Relaxed surfaces of MgPd8Pt71 (P4/m)

Miller indices refer to the conventional cell with roughly a = 12.4 Å, c = 7.9 Å. A slab's termination, or an adsorbate's site, needn't be the most stable one. Unless it was free, the lattice is the bulk crystal's, which may come from another functional.

A (100) slab (MgPd8Pt71, net moment 2 μB), relaxed in r2SCAN with the first 28 atoms held:
80
Lattice="7.8684 0 0 0 12.4427 0 0 0 26.7629" pbc="T T F"
Pt 1.962 3.101 11.519
Pt 5.907 3.101 11.519
Pt 1.962 9.34 11.521
Pt 5.907 9.34 11.521
Pt 3.934 1.229 12.147
Pd 0 7.462 12.123
Pt 3.934 7.483 12.148
Pt 0 1.229 12.151
Pt 1.963 5.611 12.755
Pt 5.905 5.611 12.755
Pt 1.953 11.821 12.77
Pt 5.915 11.821 12.77
Pt 0 3.737 13.369
Pd 3.934 3.749 13.36
Pt 0 9.971 13.393
Pt 3.934 9.967 13.393
Pt 1.953 1.852 14
Pt 5.915 1.852 14
Pt 1.961 8.1 14.011
Pt 5.907 8.1 14.011
Mg 0 0 14.622
Pt 3.934 0 14.622
Pt 0 6.221 14.622
Pt 3.934 6.221 14.622
Pt 1.961 4.343 15.233
Pt 5.907 4.343 15.233
Pt 1.953 10.59 15.244
Pt 5.915 10.59 15.244
Pd 0 9.912 7.324
Pt 1.985 1.833 7.992
Pt 5.883 1.833 7.992
Pt 1.914 8.096 7.972
Pt 5.955 8.096 7.972
Pt 0 0.058 8.432
Pt 3.934 6.324 8.444
Pt 3.934 0.09 8.483
Pt 0 6.25 8.515
Pt 1.996 4.445 8.93
Pt 5.872 4.445 8.93
Pt 2.035 10.698 8.894
Pt 5.834 10.698 8.894
Pd 0 2.624 9.531
Pt 3.934 2.626 9.603
Pt 3.934 8.823 9.563
Pt 0 8.768 9.734
Pt 1.953 0.612 10.346
Pt 5.915 0.612 10.346
Pt 1.985 6.815 10.33
Pt 5.883 6.815 10.33
Pt 0 4.937 10.9
Pt 3.934 4.967 10.907
Pt 0 11.178 10.899
Pd 3.934 11.159 10.864
Pt 0 2.472 15.869
Pt 3.934 2.492 15.9
Pt 0 8.744 15.895
Pd 3.934 8.712 15.919
Pt 1.944 0.636 16.45
Pt 5.924 0.636 16.45
Pt 1.952 6.878 16.466
Pt 5.917 6.878 16.466
Pd 0 4.955 17.028
Pt 3.934 4.997 17.014
Pt 3.934 11.232 16.982
Pt 0 11.148 17.155
Pt 1.962 2.969 17.789
Pt 5.907 2.969 17.789
Pt 1.857 9.211 17.882
Pt 6.011 9.211 17.882
Pt 0 1.116 18.44
Pt 0 7.352 18.351
Pt 3.934 7.39 18.393
Pd 3.934 1.187 18.563
Pt 2.001 11.76 18.813
Pt 5.868 11.76 18.813
Pt 1.948 5.543 18.856
Pt 5.921 5.543 18.856
Pt 3.934 9.98 19.278
Pt 0 3.717 19.381
Pt 3.934 3.833 19.375

A (100) slab (MgPd8Pt71), relaxed in r2SCAN with the first 32 atoms held:
80
Lattice="7.8684 0 0 0 12.4427 0 0 0 26.1613" pbc="T T F"
Pt 0 2.472 10.889
Pt 3.934 2.476 10.889
Pt 0 8.706 10.913
Pd 3.934 8.694 10.921
Pt 1.953 0.622 11.512
Pt 5.915 0.622 11.512
Pt 1.963 6.832 11.526
Pt 5.905 6.832 11.526
Pt 3.934 4.959 12.133
Pt 0 11.213 12.131
Pt 3.934 11.214 12.135
Pd 0 4.98 12.159
Pt 1.962 3.103 12.76
Pt 5.907 3.103 12.76
Pt 1.962 9.342 12.762
Pt 5.907 9.342 12.762
Pt 0 1.253 13.397
Pd 3.934 1.262 13.408
Pt 0 7.466 13.397
Pt 3.934 7.462 13.388
Pt 1.971 5.593 14.013
Pt 5.897 5.593 14.013
Pt 1.961 11.832 14.002
Pt 5.907 11.832 14.002
Pt 0 3.737 14.636
Pt 3.934 3.728 14.64
Pd 0 9.943 14.64
Pt 3.934 9.969 14.619
Pt 1.963 1.867 15.27
Pt 5.905 1.867 15.27
Pt 1.971 8.089 15.252
Pt 5.897 8.089 15.252
Pd 0 7.39 7.25
Pt 0 1.239 7.389
Pt 3.934 1.175 7.372
Pt 3.934 7.444 7.47
Pt 1.963 5.675 7.924
Pt 5.906 5.675 7.924
Pt 1.936 11.882 7.896
Pt 5.932 11.882 7.896
Pd 3.934 3.844 8.214
Pt 0 3.831 8.354
Pt 3.934 10.04 8.406
Pt 0 10.068 8.364
Pt 1.974 1.989 8.974
Pt 5.895 1.989 8.974
Pt 1.916 8.238 8.958
Pt 5.952 8.238 8.958
Mg 0 0.024 9.694
Pt 0 6.232 9.713
Pt 3.934 12.432 9.727
Pt 3.934 6.192 9.763
Pt 1.968 4.314 10.292
Pt 5.901 4.314 10.292
Pt 1.934 10.576 10.293
Pt 5.934 10.576 10.293
Pt 0 0.022 15.846
Pt 0 6.239 15.85
Pt 3.934 0.013 15.875
Pt 3.934 6.242 15.872
Pt 1.962 4.359 16.428
Pt 5.906 4.359 16.428
Pt 1.995 10.597 16.426
Pt 5.873 10.597 16.426
Pt 3.934 2.324 17.217
Pd 0 2.365 17.216
Pt 0 8.565 17.153
Pt 3.934 8.58 17.208
Pt 1.95 0.538 17.804
Pt 5.919 0.538 17.804
Pt 1.974 6.741 17.832
Pt 5.894 6.741 17.832
Pt 0 11.141 18.234
Pt 0 4.933 18.275
Pt 3.934 4.921 18.275
Pd 3.934 11.167 18.386
Pt 1.935 9.33 18.747
Pt 5.933 9.33 18.747
Pt 1.976 3.164 18.783
Pt 5.892 3.164 18.783
